Orthorhombic Pt2ZnB from first principles

This crystal was built from Pt2PdB (Imma; itself a constructed crystal) by replacing Pd by Zn.

The geometry is from r2SCAN (our DFT code, 500 eV cutoff) under symmetry constraints. Values from the hybrid HSE06 (our DFT code), PBEsol (our DFT code) and the machine-learned potential PET-MAD-S 1.6 follow a separate relaxation.

Computing times, on virtual CPUs of a shared AMD EPYC server
Method | k-points | One run
r2SCAN (our DFT code) | 9×9×9 | 95 s on 1 CPU
r2SCAN (GPAW) | 9×9×9 | not given
PBEsol (our DFT code) | 9×9×9 | 59 s on 1 CPU
MS-PBEl (VASP) | 9×9×9 | not given
r2SCAN+SOC (our DFT code) | 9×9×9 | 1.7 min on 2 CPUs
HSE06 (our DFT code) | 7×7×7 | 57 s on 6 CPUs
HSE12s (our DFT code) | 7×7×7 | 62 s on 6 CPUs
PET-MAD-S 1.6 | n/a | under 1 s on 1 CPU
One run is the wall time to compute the 8-atom cell from scratch, at fixed geometry with those k-points, plus any analysis of its bands, orbitals and charges, which differs between methods.

A machine-learned potential finds that this structure, once disturbed, distorts and gains at least 76 meV per atom. HSE06 tends to make a metal's bands too wide and its moments too large, so a GGA is often nearer to measurement. The density of states is a broadened average over interpolated bands, and can be 20% or more from the value at the Fermi level itself.

The crystal is orthorhombic (Imma). Its primitive cell in extended XYZ format, in Å:
8
Lattice="-2.8143 3.6402 2.7803 2.8143 -3.6402 2.7803 2.8143 3.6402 -2.7803" pbc="T T T"
B 0 1.82 3.867
B 2.814 1.82 -1.087
Zn 0 1.82 0.832
Zn 2.814 1.82 1.948
Pt 1.407 3.98 1.39
Pt 1.407 -0.34 1.39
Pt 1.407 3.3 -1.39
Pt -1.407 3.98 1.39

Property | r2SCAN | HSE06 | PBEsol | PET-MAD-S 1.6
Formation energy (eV/atom) | −0.180 | −0.248 | −0.134 | −0.184
Volume per atom (Å³) | 14.24 | 14.07 | 13.70 | 14.26
Bulk modulus (GPa) | n/a | n/a | n/a | 89
Density of states within 0.4 eV of E_F (states/eV per atom) | 0.24 | 0.19 | 0.24 | n/a

It has no band gap in r2SCAN. It has none in HSE06 or HSE12s either.

At 0 K, PBEsol finds almost no stiffness against one strain.